Relaxed structures from a DFT study of interstitial C near the interface of SiO2 on the polar faces of 4H-SiC

They can include metastable forms and reference structures, such as a clean host or a free molecule. Learned potentials proposed many of the starting structures, and made any amorphous part.

A periodic cell (C92H8O63Si120), relaxed in r2SCAN:
283
Lattice="11.0972 0 0 -0.4268 11.089 0 -0.8096 0.6209 25.9901" pbc="T T T"
C 4.057 4.599 0.525
C 6.19 6.865 0.644
C 3.209 7.639 0.6
C 8.349 9.117 0.624
C 8.012 1.095 0.735
C 4.975 1.641 0.695
C 0.949 5.36 0.727
C 9.241 6.098 0.656
C 10.913 0.233 0.791
C 1.92 2.426 0.783
C 7.063 3.927 0.775
C 0.223 8.349 0.78
C 5.354 9.837 0.762
C 2.358 10.594 0.762
C 10.026 3.136 0.865
Si 2.749 5.865 1.144
Si 7.943 7.334 1.224
Si 7.08 10.37 1.25
Si 3.654 2.899 1.28
Si 5.75 5.132 1.284
Si 4.916 8.103 1.302
Si 1.936 8.846 1.33
Si 10.05 9.589 1.349
Si 1.515 0.715 1.413
Si 6.639 2.213 1.363
Si 0.628 3.635 1.396
Si 8.772 4.428 1.37
Si -0.244 6.634 1.395
Si 4.077 11.054 1.378
Si 9.667 1.445 1.523
C 2.766 5.865 3.107
C 6.627 2.184 3.243
C 3.648 2.915 3.189
C 5.746 5.14 3.181
C 7.902 7.364 3.152
C 4.906 8.093 3.188
C 1.934 8.831 3.219
C 10.032 9.571 3.234
C 7.068 10.346 3.169
C 4.067 11.052 3.249
C 1.508 0.703 3.28
C 9.628 1.432 3.349
C 0.647 3.648 3.272
C 8.751 4.408 3.254
C -0.215 6.619 3.262
Si 5.338 3.415 3.847
Si 2.365 4.153 3.827
Si 7.461 5.643 3.827
Si 4.464 6.366 3.805
Si 1.508 7.097 3.828
Si 6.623 8.597 3.797
Si 6.204 0.456 3.857
Si 3.22 1.199 3.876
Si 0.24 1.933 3.929
Si 8.325 2.682 3.89
Si 10.461 4.889 3.88
Si 9.597 7.846 3.856
Si 3.635 9.323 3.857
Si 0.65 10.056 3.875
Si 8.755 10.79 3.89
C 6.194 0.439 5.749
C 5.335 3.405 5.745
C 2.364 4.148 5.737
C 7.457 5.631 5.727
C 4.469 6.365 5.713
C 1.508 7.094 5.731
C 9.597 7.837 5.747
C 6.61 8.588 5.709
C 3.21 1.191 5.771
C 0.223 1.922 5.799
C 8.317 2.663 5.77
C 10.46 4.878 5.762
C 3.628 9.321 5.752
C 0.642 10.051 5.768
C 8.744 10.78 5.771
Si 1.501 0.689 6.405
Si 9.597 1.421 6.384
Si 6.607 2.161 6.377
Si 3.634 2.915 6.389
Si 0.656 3.655 6.38
Si 8.743 4.392 6.365
Si 5.748 5.138 6.352
Si 2.778 5.867 6.375
Si -0.203 6.606 6.359
Si 7.881 7.355 6.35
Si 4.906 8.086 6.359
Si 1.926 8.815 6.381
Si 10.027 9.554 6.39
Si 7.036 10.297 6.386
Si 4.06 11.043 6.39
C 8.742 4.378 8.244
C 5.74 5.13 8.239
C -0.202 6.602 8.239
C 7.875 7.351 8.23
C 1.492 0.686 8.293
C 9.589 1.408 8.256
C 6.595 2.143 8.259
C 3.627 2.902 8.287
C 0.655 3.647 8.258
C 2.772 5.86 8.275
C 4.902 8.079 8.258
C 1.921 8.812 8.273
C 10.024 9.552 8.276
C 7.028 10.294 8.28
C 4.05 11.034 8.286
Si 10.049 3.124 8.85
Si 7.004 3.874 8.838
Si 9.174 6.131 8.825
Si 7.886 0.931 8.915
Si 4.895 1.666 8.94
Si 1.921 2.417 8.925
Si 4.046 4.625 8.917
Si 1.063 5.365 8.907
Si 6.178 6.847 8.886
Si 3.202 7.581 8.913
Si 0.21 8.317 8.898
Si 8.309 9.061 8.9
Si 5.323 9.796 8.921
Si 2.344 10.536 8.914
Si -0.653 11.281 8.908
C 10.054 3.103 10.713
C 6.989 3.856 10.691
C 9.168 6.127 10.676
C 7.883 0.928 10.828
C 1.913 2.417 10.83
C 4.044 4.618 10.826
C 1.057 5.352 10.818
C 6.173 6.837 10.786
C 3.2 7.575 10.821
C 0.2 8.304 10.791
C 8.302 9.052 10.796
C 5.316 9.79 10.827
C 2.332 10.531 10.802
C -0.663 11.282 10.801
C 4.886 1.657 10.87
Si 8.736 4.362 11.109
Si 1.477 0.682 11.411
Si 5.776 5.099 11.396
Si -0.252 6.569 11.4
Si 7.888 7.305 11.392
Si 1.903 8.805 11.421
Si 10.018 9.549 11.401
Si 7.027 10.284 11.445
Si 9.59 1.431 11.458
Si 6.611 2.168 11.457
Si 3.605 2.907 11.503
Si 0.607 3.629 11.456
Si 2.768 5.85 11.458
Si 4.907 8.065 11.467
Si 4.025 11.002 11.481
C 8.737 4.338 12.834
C 1.475 0.676 13.268
C 5.815 5.079 13.281
C -0.285 6.533 13.303
C 7.902 7.27 13.289
C 1.879 8.795 13.296
C 10.015 9.557 13.272
C 7.022 10.275 13.335
C 9.581 1.448 13.442
C 6.619 2.171 13.395
C 0.561 3.623 13.407
C 2.78 5.856 13.367
C 4.918 8.049 13.413
C 4.015 10.976 13.402
C 3.58 2.918 13.468
Si 7.636 5.437 13.81
Si 8.355 2.877 13.894
Si 10.195 4.792 13.859
Si 4.549 6.293 13.934
Si 1.419 7.072 13.902
Si 9.597 7.813 13.856
Si 0.617 10.042 13.885
Si 6.163 0.416 13.967
Si 3.16 1.143 13.97
Si 0.223 1.872 13.995
Si 5.345 3.407 13.97
Si 2.239 4.191 14.046
Si 6.66 8.52 13.97
Si 3.555 9.207 14.043
Si 8.727 10.769 13.95
C 8.72 4.406 15.161
H 1.256 7.151 15.349
O 9.537 7.934 15.489
O 0.663 10.201 15.531
O 6.028 0.376 15.58
O 2.945 1.018 15.602
O 5.501 3.608 15.604
O 4.765 6.145 15.568
O 6.979 8.543 15.605
O 8.727 10.495 15.585
O 0.42 1.654 15.658
O 1.956 4.461 15.662
O 3.325 8.906 15.661
Si 8.475 8.98 16.15
Si 1.515 0.533 16.224
H 8.702 4.445 16.247
Si 5.147 4.888 16.531
Si 6.17 0.675 17.145
H 10.351 1.715 17.066
Si 2.355 5.089 17.112
O 2.406 6.705 17.109
Si 3.05 8.199 17.114
O 7.393 1.708 17.317
O 3.837 4.52 17.405
O 4.829 1.377 17.735
O 6.217 5.253 17.681
O 8.72 8.881 17.721
O 4.498 8.12 17.82
O 1.179 11.466 17.823
O 9.969 1.461 17.919
O 6.032 10.336 17.869
O 2.045 9.063 18.043
O 1.455 4.528 18.337
Si 8.557 2.052 18.381
O 8.627 3.673 18.528
O 8.869 6.371 18.69
Si 5.539 9.01 18.662
Si 8.354 7.891 18.945
Si 1.416 10.271 18.919
Si 4.477 2.145 19.122
O 6.745 8.02 19.085
O 2.904 2.496 19.218
Si 5.793 4.981 19.263
O 5.393 3.424 19.397
Si 8.603 4.976 19.49
Si 1.793 3.584 19.632
O 0.001 9.948 19.617
H 4.742 5.873 19.741
O 8.142 1.3 19.758
O 4.815 9.513 20.007
O 0.41 2.888 20.126
O 7.135 5.157 20.152
O 2.433 10.603 20.155
O 4.891 1.109 20.285
O 9.062 8.426 20.284
O 9.678 4.727 20.66
Si 3.976 10.715 20.663
Si 10.088 9.553 20.818
O 2.368 4.439 20.91
Si 8.608 0.99 21.27
Si -0.627 3.447 21.263
O 9.187 10.804 21.328
O 9.453 2.294 21.751
O 1.097 6.52 21.763
O -0.153 8.897 22.032
O 7.249 0.766 22.154
Si 1.553 5.022 22.196
O 4.364 10.632 22.236
O 0.29 4.033 22.461
Si 0.263 7.505 22.748
Si 5.592 11.293 23.061
O 10.057 6.698 23.226
O 2.329 5.109 23.612
O 1.276 7.797 23.99
O 6.223 10.134 24.034
O 5.358 1.259 24.09
O 6.676 7.423 24.082
O 4.759 5.941 24.232
C 7.956 7.464 24.23
O 4.008 8.312 24.241
O 8.469 8.655 24.183
O 4.302 3.589 24.253
O 8.534 4.712 24.301
O 2.279 10.103 24.299
O 8.592 11.147 24.282
O 0.024 11.465 24.337
O 2.737 1.572 24.369
O 9.978 2.49 24.437
Si 3.557 4.959 24.64
Si 9.294 6.159 24.605
Si 2.47 8.568 24.737
Si 4.199 2.109 24.819
Si 5.185 7.361 24.805
Si 7.633 9.984 24.791
Si 10.175 0.964 24.935
Si 1.523 11.366 24.911
Si 8.788 3.344 25.136
O 7.533 2.222 25.34
O -0.29 5.88 25.335
H 1.044 3.061 25.677
H 6.27 4.524 25.669
H -0.597 8.933 25.673
H 4.504 10.464 25.659

A periodic cell (C92H8O63Si120, charge -2), relaxed in r2SCAN:
283
Lattice="11.0972 0 0 -0.4268 11.089 0 -0.8096 0.6209 25.9901" pbc="T T T"
C 4.053 4.601 0.514
C 3.188 7.64 0.61
C 8.351 9.078 0.59
C 8.001 1.088 0.72
C 4.962 1.635 0.694
C 0.924 5.361 0.702
C 9.201 6.08 0.718
C 6.137 6.854 0.717
C 10.902 0.218 0.801
C 1.905 2.421 0.785
C 7.044 3.922 0.802
C 0.201 8.333 0.783
C 5.343 9.821 0.765
C 2.344 10.586 0.766
C 10.009 3.13 0.871
Si 2.727 5.863 1.129
Si 7.925 7.307 1.204
Si 7.094 10.341 1.205
Si 3.642 2.898 1.264
Si 5.733 5.133 1.311
Si 4.892 8.089 1.328
Si 1.91 8.834 1.323
Si 10.017 9.566 1.335
Si 1.498 0.707 1.409
Si 6.632 2.204 1.361
Si 0.608 3.64 1.381
Si 8.758 4.436 1.383
Si -0.287 6.613 1.385
Si 4.068 11.043 1.373
Si 9.654 1.435 1.514
C 2.753 5.859 3.108
C 6.614 2.171 3.248
C 3.636 2.911 3.187
C 5.732 5.126 3.208
C 7.881 7.361 3.172
C 4.885 8.093 3.213
C 1.918 8.824 3.222
C 10.017 9.558 3.235
C 7.056 10.333 3.156
C 4.053 11.046 3.249
C 1.495 0.696 3.283
C 9.613 1.421 3.349
C 0.635 3.642 3.271
C 8.738 4.388 3.278
C -0.225 6.609 3.27
Si 6.195 0.44 3.846
Si 5.327 3.404 3.849
Si 2.351 4.148 3.819
Si 7.452 5.639 3.828
Si 4.451 6.36 3.806
Si 1.491 7.088 3.823
Si 9.578 7.833 3.85
Si 6.61 8.592 3.8
Si 3.207 1.194 3.867
Si 0.224 1.927 3.92
Si 8.314 2.67 3.892
Si 10.447 4.882 3.878
Si 3.619 9.319 3.859
Si 0.631 10.046 3.867
Si 8.74 10.776 3.877
C 6.181 0.433 5.75
C 2.353 4.142 5.739
C 7.446 5.624 5.738
C 4.457 6.361 5.723
C 1.498 7.089 5.737
C 6.596 8.585 5.721
C 3.198 1.186 5.771
C 0.21 1.916 5.8
C 8.304 2.652 5.779
C 5.323 3.396 5.753
C 10.45 4.871 5.768
C 9.586 7.83 5.754
C 3.611 9.318 5.759
C 0.628 10.045 5.771
C 8.73 10.772 5.771
Si 7.869 7.35 6.347
Si 1.489 0.683 6.398
Si 9.584 1.412 6.38
Si 6.596 2.152 6.375
Si 3.623 2.909 6.386
Si 0.645 3.65 6.376
Si 8.732 4.385 6.361
Si 5.738 5.132 6.351
Si 2.766 5.863 6.373
Si -0.214 6.6 6.356
Si 4.893 8.085 6.358
Si 1.913 8.811 6.378
Si 10.014 9.547 6.384
Si 7.021 10.291 6.384
Si 4.05 11.036 6.386
C 8.732 4.373 8.249
C 5.73 5.124 8.244
C -0.212 6.597 8.244
C 7.865 7.347 8.236
C 1.483 0.681 8.294
C 9.579 1.404 8.26
C 6.584 2.137 8.267
C 3.617 2.898 8.29
C 0.646 3.641 8.262
C 2.761 5.855 8.28
C 4.891 8.075 8.265
C 1.911 8.809 8.278
C 10.015 9.548 8.278
C 7.02 10.291 8.286
C 4.041 11.03 8.289
Si 10.039 3.12 8.848
Si 6.995 3.87 8.838
Si 9.163 6.127 8.825
Si 7.877 0.927 8.914
Si 4.885 1.662 8.939
Si 1.912 2.413 8.923
Si 4.036 4.623 8.915
Si 1.053 5.361 8.905
Si 6.167 6.843 8.885
Si 3.192 7.577 8.912
Si 0.2 8.314 8.897
Si 8.3 9.058 8.899
Si 5.314 9.793 8.916
Si 2.335 10.533 8.912
Si -0.663 11.277 8.905
C 10.046 3.102 10.716
C 6.984 3.856 10.696
C 9.16 6.124 10.681
C 7.876 0.928 10.832
C 1.906 2.416 10.833
C 4.036 4.616 10.829
C 1.049 5.351 10.822
C 6.166 6.836 10.79
C 3.191 7.574 10.825
C 0.193 8.304 10.793
C 8.295 9.052 10.799
C 5.309 9.789 10.83
C 2.326 10.53 10.806
C -0.669 11.279 10.802
C 4.879 1.655 10.873
Si 8.729 4.361 11.114
Si 1.47 0.681 11.41
Si 5.769 5.098 11.397
Si -0.262 6.568 11.4
Si 7.882 7.304 11.392
Si 1.896 8.805 11.42
Si 10.01 9.547 11.4
Si 7.021 10.283 11.443
Si 9.586 1.43 11.458
Si 6.603 2.169 11.456
Si 3.599 2.905 11.501
Si 0.599 3.626 11.456
Si 2.762 5.849 11.456
Si 4.9 8.063 11.466
Si 4.019 11.002 11.481
C 8.732 4.336 12.842
C 1.472 0.673 13.27
C 5.809 5.076 13.281
C -0.29 6.532 13.304
C 7.896 7.268 13.292
C 1.874 8.793 13.3
C 10.01 9.556 13.274
C 7.018 10.273 13.336
C 9.578 1.447 13.444
C 6.614 2.17 13.397
C 0.557 3.622 13.411
C 2.774 5.856 13.368
C 4.913 8.049 13.414
C 4.013 10.975 13.407
C 3.575 2.918 13.471
Si 7.63 5.437 13.816
Si 8.35 2.873 13.902
Si 10.193 4.792 13.866
Si 4.545 6.292 13.931
Si 1.412 7.07 13.903
Si 9.591 7.812 13.852
Si 0.611 10.04 13.886
Si 8.723 10.769 13.949
Si 6.164 0.416 13.967
Si 3.156 1.142 13.967
Si 0.219 1.87 13.991
Si 5.34 3.407 13.968
Si 2.235 4.19 14.046
Si 6.655 8.519 13.969
Si 3.551 9.208 14.042
C 8.716 4.403 15.168
H 1.25 7.147 15.35
O 9.532 7.932 15.488
O 0.659 10.201 15.534
O 6.053 0.38 15.583
O 2.944 1.015 15.601
O 5.497 3.612 15.605
O 4.764 6.15 15.566
O 6.974 8.543 15.606
O 8.723 10.492 15.585
O 0.421 1.654 15.656
O 1.965 4.461 15.665
O 3.321 8.914 15.663
Si 8.471 8.977 16.15
Si 1.515 0.533 16.224
H 8.696 4.442 16.255
Si 5.155 4.896 16.529
Si 6.189 0.682 17.148
H 10.357 1.732 17.053
Si 2.361 5.097 17.111
O 2.408 6.714 17.108
Si 3.053 8.209 17.118
O 7.411 1.712 17.339
O 3.845 4.537 17.408
O 4.84 1.392 17.709
O 6.231 5.261 17.672
O 8.718 8.881 17.719
O 4.507 8.126 17.812
O 1.188 11.47 17.821
O 9.988 1.476 17.91
O 6.037 10.343 17.875
O 2.054 9.072 18.053
O 1.463 4.533 18.332
Si 8.582 2.067 18.396
O 8.655 3.691 18.525
O 8.883 6.387 18.708
Si 5.542 9.014 18.668
Si 1.42 10.282 18.93
Si 8.361 7.907 18.962
Si 4.491 2.151 19.102
O 6.748 8.023 19.083
O 2.918 2.501 19.19
Si 5.818 4.984 19.26
O 5.407 3.43 19.376
Si 8.634 4.985 19.505
Si 1.819 3.594 19.63
O 0.001 9.969 19.613
H 4.77 5.88 19.738
O 8.185 1.327 19.777
O 4.803 9.513 20.001
O 0.442 2.897 20.132
O 7.157 5.145 20.149
O 4.913 1.11 20.25
O 2.442 10.625 20.157
O 9.065 8.466 20.282
O 9.721 4.736 20.657
Si 3.988 10.729 20.669
Si -0.992 9.568 20.842
O 2.427 4.449 20.883
Si 8.641 1.017 21.302
Si -0.577 3.471 21.287
O 9.228 10.838 21.339
O 1.2 6.561 21.711
O 9.496 2.323 21.766
O -0.091 8.895 21.998
O 7.263 0.811 22.149
Si 1.631 5.068 22.175
O 4.386 10.667 22.227
O 0.377 4.061 22.449
Si 0.312 7.495 22.721
O -0.922 6.593 23.139
Si 5.62 11.314 23.08
O 2.438 5.188 23.565
C 7.976 7.445 23.83
O 8.561 8.725 23.832
O 1.3 7.807 23.975
O 6.223 10.165 24.029
O 5.345 1.283 24.076
O 4.296 3.589 24.246
O 8.552 4.694 24.266
O 4.901 5.929 24.272
O 4.011 8.261 24.273
O 2.301 10.104 24.311
O 8.543 11.14 24.318
O 0.008 11.442 24.347
O 2.722 1.568 24.372
O 9.977 2.468 24.454
Si 9.246 6.214 24.493
O 6.759 7.709 24.48
Si 3.633 4.998 24.636
Si 7.674 9.816 24.688
Si 4.185 2.112 24.82
Si 2.483 8.562 24.75
Si 10.141 0.93 24.942
Si 5.245 7.378 24.868
Si 1.51 11.354 24.915
Si 8.791 3.357 25.13
O 7.519 2.245 25.336
O -0.317 5.885 25.313
H 1.025 3.052 25.679
H 6.268 4.534 25.697
H -0.636 8.906 25.674
H 4.484 10.43 25.662

A periodic cell (C92H8O63Si120, charge -1, net moment 1 μB), relaxed in r2SCAN:
283
Lattice="11.0972 0 0 -0.4268 11.089 0 -0.8096 0.6209 25.9901" pbc="T T T"
Si 8.012 7.281 0.414
C 4.076 4.59 0.528
C 6.162 6.84 0.453
C 8.41 9.153 0.526
C 9.382 5.993 0.562
C 3.214 7.605 0.628
C 8.037 1.065 0.741
C 4.991 1.636 0.677
C 5.378 9.819 0.746
C 10.939 0.201 0.789
C 1.949 2.395 0.799
C 7.103 3.913 0.765
C 1.017 5.308 0.767
C 0.242 8.316 0.807
C 2.377 10.554 0.787
C 10.06 3.096 0.897
Si 5.791 5.143 1.233
Si 2.788 5.835 1.185
Si 7.12 10.323 1.232
Si 6.667 2.195 1.348
Si 3.678 2.888 1.282
Si 4.963 8.072 1.258
Si 10.056 9.553 1.346
Si 1.536 0.683 1.421
Si 0.663 3.597 1.433
Si 8.81 4.391 1.389
Si -0.188 6.598 1.421
Si 1.953 8.813 1.363
Si 4.105 11.033 1.368
Si 9.693 1.404 1.537
C 2.793 5.842 3.134
C 6.652 2.165 3.233
C 3.675 2.898 3.193
C 5.779 5.133 3.151
C 7.934 7.334 3.204
C 4.942 8.067 3.161
C 1.958 8.806 3.241
C 10.052 9.546 3.236
C 7.095 10.316 3.158
C 4.095 11.034 3.243
C 1.531 0.677 3.29
C 0.674 3.618 3.302
C 8.779 4.393 3.26
C -0.189 6.59 3.276
C 9.652 1.404 3.362
Si 6.236 0.429 3.843
Si 5.37 3.41 3.829
Si 2.392 4.131 3.841
Si 7.496 5.666 3.806
Si 4.502 6.35 3.795
Si 1.53 7.073 3.844
Si 9.581 7.811 3.841
Si 6.682 8.541 3.767
Si 3.673 9.296 3.844
Si 3.246 1.178 3.873
Si 0.261 1.905 3.941
Si 8.35 2.665 3.886
Si 10.484 4.867 3.891
Si 0.664 10.029 3.879
Si 8.775 10.757 3.889
C 6.216 0.425 5.744
C 5.357 3.393 5.738
C 2.386 4.13 5.75
C 7.476 5.601 5.735
C 4.495 6.351 5.713
C 1.53 7.075 5.745
C 6.623 8.578 5.713
C 3.652 9.304 5.748
C 3.231 1.175 5.773
C 0.243 1.902 5.812
C 8.338 2.645 5.771
C 10.48 4.861 5.775
C 9.63 7.821 5.759
C 0.662 10.034 5.777
C 8.763 10.759 5.776
Si 5.775 5.123 6.349
Si 7.901 7.338 6.33
Si 1.522 0.671 6.406
Si 9.614 1.4 6.383
Si 6.627 2.147 6.368
Si 3.658 2.9 6.386
Si 0.675 3.639 6.385
Si 8.756 4.378 6.365
Si 2.805 5.853 6.376
Si -0.186 6.594 6.364
Si 4.933 8.073 6.354
Si 1.948 8.8 6.379
Si 10.046 9.531 6.391
Si 7.052 10.275 6.381
Si 4.084 11.025 6.382
C 5.754 5.118 8.244
C -0.185 6.589 8.249
C 7.891 7.339 8.23
C 1.509 0.674 8.299
C 9.604 1.397 8.261
C 6.61 2.132 8.26
C 3.645 2.89 8.291
C 0.672 3.634 8.267
C 8.758 4.365 8.253
C 2.79 5.848 8.282
C 4.916 8.067 8.263
C 1.938 8.801 8.278
C 10.04 9.542 8.285
C 7.043 10.284 8.285
C 4.067 11.022 8.287
Si 7.018 3.865 8.837
Si 9.186 6.122 8.824
Si 7.899 0.921 8.913
Si 4.912 1.655 8.938
Si 1.938 2.406 8.925
Si 10.063 3.113 8.851
Si 4.062 4.615 8.918
Si 1.079 5.354 8.909
Si 6.194 6.837 8.883
Si 3.219 7.571 8.914
Si 0.224 8.307 8.899
Si 8.322 9.049 8.899
Si 5.338 9.785 8.919
Si 2.361 10.525 8.915
Si -0.639 11.271 8.909
C 10.066 3.098 10.718
C 6.999 3.85 10.695
C 9.178 6.122 10.681
C 7.893 0.924 10.832
C 1.925 2.411 10.837
C 4.054 4.611 10.834
C 1.068 5.346 10.825
C 6.183 6.831 10.791
C 3.21 7.569 10.827
C 0.21 8.299 10.796
C 8.311 9.048 10.803
C 5.326 9.785 10.833
C 2.344 10.525 10.808
C -0.652 11.277 10.806
C 4.897 1.651 10.876
Si 8.747 4.358 11.109
Si 1.488 0.676 11.415
Si 5.786 5.095 11.399
Si -0.243 6.564 11.402
Si 7.897 7.302 11.394
Si 1.912 8.8 11.423
Si 10.027 9.544 11.402
Si 7.034 10.281 11.448
Si 9.601 1.427 11.457
Si 6.62 2.165 11.459
Si 3.615 2.901 11.507
Si 0.618 3.623 11.458
Si 2.778 5.845 11.46
Si 4.916 8.06 11.469
Si 4.035 10.997 11.485
C 8.744 4.338 12.836
C 1.481 0.675 13.276
C 5.821 5.08 13.287
C -0.28 6.534 13.309
C 7.907 7.271 13.296
C 1.883 8.795 13.301
C 10.02 9.557 13.276
C 7.024 10.279 13.344
C 9.588 1.449 13.442
C 6.625 2.174 13.402
C 0.568 3.623 13.413
C 2.786 5.856 13.371
C 4.922 8.051 13.421
C 4.019 10.976 13.412
C 3.586 2.917 13.48
Si 7.643 5.438 13.813
Si 8.361 2.878 13.895
Si 10.201 4.792 13.861
Si 4.553 6.295 13.938
Si 1.425 7.072 13.905
Si 9.601 7.814 13.862
Si 0.62 10.042 13.892
Si 8.732 10.774 13.947
Si 6.165 0.424 13.98
Si 3.162 1.142 13.982
Si 0.227 1.872 13.998
Si 5.35 3.41 13.977
Si 6.664 8.524 13.974
Si 3.557 9.211 14.047
Si 2.243 4.192 14.053
C 8.728 4.407 15.163
H 1.263 7.151 15.351
O 9.537 7.945 15.497
O 0.659 10.203 15.54
O 6.006 0.418 15.596
O 2.94 1.014 15.616
O 5.498 3.618 15.614
O 4.76 6.152 15.573
O 6.98 8.558 15.611
O 8.732 10.511 15.583
O 0.417 1.656 15.663
O 1.953 4.475 15.668
O 3.314 8.924 15.668
Si 8.477 8.999 16.149
Si 1.506 0.535 16.237
H 8.71 4.448 16.249
Si 5.14 4.898 16.539
H 10.335 1.752 17.062
Si 2.348 5.109 17.117
O 2.409 6.725 17.115
Si 3.03 8.228 17.124
Si 6.137 0.746 17.159
O 7.367 1.776 17.312
O 3.827 4.531 17.413
O 4.798 1.465 17.75
O 6.205 5.278 17.686
O 8.717 8.93 17.721
O 4.473 8.177 17.836
O 1.153 11.478 17.842
O 9.943 1.521 17.916
O 5.99 10.409 17.893
O 2.009 9.078 18.053
O 1.435 4.569 18.341
Si 8.536 2.133 18.37
O 8.631 3.753 18.508
O 8.865 6.433 18.688
Si 5.514 9.068 18.677
Si 8.33 7.946 18.943
Si 1.393 10.284 18.946
O 6.721 8.065 19.054
Si 4.459 2.212 19.158
O 2.9 2.61 19.323
Si 5.791 5.029 19.275
O 5.4 3.473 19.433
Si 8.604 5.041 19.492
Si 1.761 3.694 19.688
H 4.735 5.923 19.74
O -0.001 9.946 19.68
O 8.105 1.423 19.754
O 4.806 9.553 20.035
O 0.4 2.956 20.181
O 7.136 5.218 20.152
O 2.425 10.633 20.161
O 4.874 1.145 20.286
O 9.005 8.488 20.287
O 9.673 4.791 20.666
Si 3.961 10.755 20.688
Si 10.015 9.613 20.846
O 2.246 4.655 20.93
Si 8.567 1.083 21.263
Si -0.652 3.515 21.308
O 9.147 10.908 21.26
O 9.411 2.375 21.778
O 0.799 6.621 21.898
O 7.204 0.841 22.112
O -0.355 8.973 22.139
Si 1.437 5.175 22.257
O 4.336 10.697 22.26
O 0.247 4.096 22.522
Si -0.026 7.592 22.906
Si 5.561 11.411 23.06
O 9.762 6.822 23.467
O 2.277 5.357 23.622
O 6.295 7.709 23.645
O 8.253 8.78 23.934
O 5.349 1.459 23.998
O 3.666 7.976 24.064
O 6.166 10.355 24.122
O 3.964 3.551 24.159
O 4.846 5.754 24.222
O 0.942 7.891 24.168
O 8.615 11.271 24.165
O 8.556 4.68 24.346
O 2.303 10.022 24.334
O 2.727 1.454 24.372
C 7.389 7.838 24.445
O 0.033 11.377 24.358
O 10.073 2.509 24.477
Si 3.488 4.988 24.631
Si 5.027 7.296 24.592
Si 7.66 10.106 24.688
Si 4.13 2.119 24.802
Si 9.343 6.055 24.848
Si 2.308 8.477 24.773
Si 10.214 0.961 24.931
Si 1.526 11.273 24.942
Si 8.835 3.307 25.165
O 7.586 2.186 25.348
O -0.19 5.697 25.368
H 4.531 10.457 25.642
H 1.054 3.039 25.695
H 6.328 4.513 25.66
H -0.582 8.895 25.702
